Relaxed point defects in N2H8PtCl6 (Fm-3m)

Each is one defect in a periodic cell, named by the atoms that it adds and removes. Nearby atoms may have rearranged, and its site needn't be the most stable one. Unless it was free, the lattice is the bulk crystal's, which may come from another functional.

One H vacancy (Cl24H31N8Pt4, charge -1), loosely relaxed in r2SCAN+rVV10:
67
Lattice="0 9.7244 0 -9.7244 0 0 0 0 9.7244" pbc="T T T"
H -3.039 1.838 1.83
H -7.889 6.69 1.831
H -1.818 6.719 1.834
H -3.007 7.908 1.833
H -6.682 1.893 1.911
H -1.867 3.044 1.858
H -7.806 3.066 1.903
H -6.681 7.859 1.858
Cl -4.816 4.911 2.295
Cl -0.044 9.682 2.305
N -2.463 2.437 2.435
N -7.287 7.263 2.436
N -2.439 7.287 2.423
N -7.208 2.517 2.517
Cl -0.036 4.899 2.558
Cl -4.824 9.688 2.556
H -1.87 1.853 3.038
H -3.085 3.014 3.017
H -6.71 6.64 3.016
H -3.062 6.664 2.955
H -7.87 7.857 3.04
H -7.832 1.923 3.059
H -1.871 7.855 3.065
Cl -4.808 2.296 4.909
Cl -0.043 2.556 4.901
Cl -7.422 4.916 4.909
Cl -2.356 4.872 4.879
Pt -0.02 4.883 4.882
Cl -0.019 7.216 4.874
Cl -4.855 7.374 4.877
Cl -7.165 9.684 4.9
Pt -4.842 9.711 4.884
Cl -2.513 9.705 4.874
H -6.707 3.02 6.646
H -7.887 1.837 6.684
H -1.82 1.834 6.718
H -3.056 2.965 6.669
H -6.761 6.67 6.668
H -3.032 6.696 6.686
H -7.888 7.908 6.719
H -1.844 7.883 6.691
Cl -0.028 4.877 7.214
Cl -4.849 9.699 7.212
N -7.288 2.438 7.264
N -2.439 2.424 7.29
N -7.3 7.288 7.289
N -2.438 7.287 7.283
Cl -4.846 4.88 7.372
Cl -0.013 9.713 7.371
H -3.013 1.834 7.906
H -6.685 1.855 7.859
H -7.872 3.039 7.858
H -1.868 3.059 7.862
H -7.89 6.715 7.905
H -1.847 6.69 7.875
H -6.663 7.856 7.861
H -3.034 7.878 7.878
Cl -0.037 2.31 9.68
Cl -4.833 2.559 9.689
Cl -7.171 4.895 9.688
Pt -4.838 4.886 9.708
Cl -2.508 4.883 9.696
Cl -4.841 7.216 9.695
Cl -0.018 7.376 9.713
Cl -7.42 9.688 9.68
Cl -2.352 9.706 9.711
Pt -0.016 9.698 9.708

One interstitial Cl atom (Cl25H32N8Pt4, charge -1), relaxed in r2SCAN+rVV10:
69
Lattice="0 9.7244 0 -9.7244 0 0 0 0 9.7244" pbc="T T T"
Cl -4.875 2.518 0.001
H -6.628 1.966 1.816
H -1.872 3.013 1.822
H -6.696 7.871 1.849
H -3.027 7.874 1.839
H -3.124 1.892 1.893
H -7.895 3.066 1.912
H -7.839 6.637 1.858
H -1.87 6.655 1.86
Cl -4.869 4.862 2.295
Cl -0.006 9.717 2.318
N -2.468 2.457 2.449
N -7.264 7.256 2.445
N -2.471 7.254 2.441
Cl -4.866 0 2.511
N -7.264 2.463 2.454
Cl -9.723 4.857 2.512
H -7.812 1.785 2.998
H -1.884 1.838 3.027
H -6.641 6.683 3.031
H -3.106 6.661 2.995
H -6.71 3.045 3.098
H -2.999 3.09 3.062
H -7.872 7.822 3.051
H -1.89 7.816 3.076
Cl -4.876 4.852 4.849
Cl -2.306 4.852 4.848
Cl -0.005 7.193 4.845
Cl -4.874 7.416 4.85
Pt -4.87 9.715 4.849
Cl -4.867 2.287 4.852
Cl -0.01 2.516 4.856
Cl -7.435 4.86 4.853
Pt -0.009 4.853 4.851
Cl -7.209 9.713 4.853
Cl -2.529 9.719 4.85
H -7.831 1.917 6.585
H -3.047 3.029 6.616
H -6.696 6.663 6.631
H -3.074 6.66 6.64
H -1.85 1.856 6.693
H -6.632 3.081 6.741
H -1.886 7.844 6.652
H -7.871 7.858 6.68
Cl -0.017 4.854 7.189
N -2.479 7.246 7.242
Cl -4.874 9.709 7.19
N -7.27 2.458 7.255
N -2.476 2.452 7.25
N -7.272 7.249 7.251
Cl -4.873 4.852 7.405
Cl -0.004 9.721 7.389
H -6.719 1.818 7.842
H -3.095 1.865 7.824
H -7.891 3.024 7.848
H -7.855 6.644 7.844
H -1.89 6.641 7.828
H -6.656 7.823 7.841
H -3.078 7.831 7.84
H -1.919 3.067 7.858
Cl -0.003 2.323 9.713
Cl -7.207 4.855 9.723
Pt -4.87 4.856 9.712
Cl -2.532 4.856 9.704
Cl -4.865 7.193 9.701
Cl -0.009 7.394 9.717
Cl -7.403 9.722 9.711
Cl -2.332 9.715 9.718
Pt -0.006 9.72 9.715

One interstitial N atom (Cl24H32N9Pt4, charge +1), loosely relaxed in r2SCAN+rVV10:
69
Lattice="0 9.7244 0 -9.7244 0 0 0 0 9.7244" pbc="T T T"
Cl -2.529 4.856 0.045
Cl -4.854 7.189 0.036
Cl -0.011 7.402 0.049
Cl -2.331 0.015 0.056
H -8.438 2.45 1.506
H -6.137 2.471 1.534
H -3.008 1.825 1.84
H -1.841 3.029 1.831
H -7.87 6.693 1.829
H -1.844 6.712 1.823
H -6.717 7.91 1.832
H -3.023 7.891 1.828
Cl -9.644 0.076 2.325
Cl -4.937 4.796 2.33
N -7.918 2.424 2.43
N -6.676 2.446 2.445
N -2.427 2.433 2.43
N -7.291 7.297 2.425
N -2.435 7.297 2.426
Cl -4.954 0.102 2.531
Cl -9.623 4.764 2.527
H -1.84 1.844 3.035
H -3.017 3.036 3.018
H -6.68 6.718 3.014
H -3.028 6.702 3.019
H -7.897 7.87 3.026
H -1.846 7.885 3.029
H -8.457 2.375 3.34
H -6.156 2.443 3.368
Cl -2.536 0.019 4.801
Cl -2.324 4.834 4.808
Cl -9.717 7.166 4.803
Cl -4.871 7.413 4.81
Cl -7.2 0.019 4.912
Pt -4.868 0.003 4.864
Cl -4.868 2.351 4.919
Cl -9.712 2.509 4.921
Pt -9.711 4.847 4.863
Cl -7.382 4.841 4.907
H -7.876 1.856 6.675
H -1.832 1.864 6.68
H -6.676 3.027 6.732
H -3.053 3.019 6.737
H -6.707 6.695 6.694
H -3.012 6.693 6.681
H -7.899 7.875 6.694
H -1.835 7.894 6.711
Cl -0.05 4.893 7.184
Cl -4.819 9.678 7.187
N -7.292 2.43 7.297
N -2.434 2.42 7.299
N -7.301 7.287 7.287
N -2.434 7.289 7.286
Cl -4.813 4.905 7.397
Cl -0.05 9.682 7.391
H -6.73 1.811 7.894
H -2.997 1.781 7.875
H -7.89 3.023 7.885
H -1.854 3.016 7.903
H -7.887 6.69 7.884
H -1.845 6.696 7.884
H -6.713 7.889 7.877
H -3.046 7.872 7.871
Cl -7.39 0.01 9.67
Cl -9.707 2.342 9.663
Cl -4.877 2.53 9.681
Cl -7.193 4.851 9.688
Pt -4.861 4.868 9.72
Pt -9.719 9.723 9.721

Cl in place of one Pt atom (Cl25H32N8Pt3, charge +1), relaxed in r2SCAN+rVV10:
68
Lattice="0 9.7244 0 -9.7244 0 0 0 0 9.7244" pbc="T T T"
Cl 0 2.329 0.003
Cl -7.395 9.718 0
H -6.621 1.971 1.824
H -1.966 3.082 1.824
H -3.073 1.819 1.948
H -7.868 3.096 1.938
H -7.795 6.634 1.85
H -1.859 6.66 1.888
H -6.626 7.843 1.93
H -3.078 7.821 1.88
Cl -4.861 4.858 2.328
Cl -9.722 9.723 2.326
Cl -4.869 -0.001 2.52
N -7.234 2.486 2.468
N -2.484 2.476 2.473
Cl -9.721 4.85 2.523
N -7.243 7.231 2.478
N -2.477 7.236 2.473
H -7.775 1.828 3.043
H -3.07 6.616 3.041
H -1.828 1.962 3.073
H -6.652 3.067 3.087
H -3.086 3.062 3.066
H -6.667 6.633 3.085
H -7.867 7.796 3.066
H -1.917 7.828 3.098
Cl -0.005 2.525 4.844
Cl -7.194 9.718 4.847
Cl -4.855 2.326 4.855
Cl -7.392 4.86 4.857
Cl -2.331 4.858 4.86
Pt -0.001 4.861 4.859
Cl -9.72 7.196 4.871
Cl -4.86 7.387 4.858
Pt -4.858 9.719 4.858
Cl -2.522 9.723 4.867
H -7.762 1.849 6.619
H -1.931 1.887 6.598
H -6.665 6.674 6.596
H -3.097 6.678 6.641
H -6.648 3.096 6.659
H -3.082 3.098 6.679
H -7.835 7.864 6.686
H -1.936 7.883 6.663
N -7.233 2.477 7.236
N -2.478 2.478 7.235
Cl -0.003 4.865 7.197
N -7.233 7.242 7.239
N -2.481 7.236 7.247
Cl -4.848 9.715 7.194
Cl -0.003 0 7.391
Cl -4.856 4.865 7.392
H -3.068 1.892 7.839
H -7.879 3.053 7.791
H -1.85 3.054 7.809
H -7.808 6.617 7.818
H -1.849 6.602 7.753
H -6.606 7.796 7.835
H -6.626 1.93 7.858
H -3.059 7.763 7.913
Cl -2.338 0.001 9.72
Cl -4.853 2.524 9.723
Cl -2.522 4.846 9.717
Cl -7.192 4.874 9.723
Pt -4.858 4.859 9.721
Cl -4.865 7.195 9.719
Cl -9.721 7.387 9.717
Cl -0.002 9.719 9.721
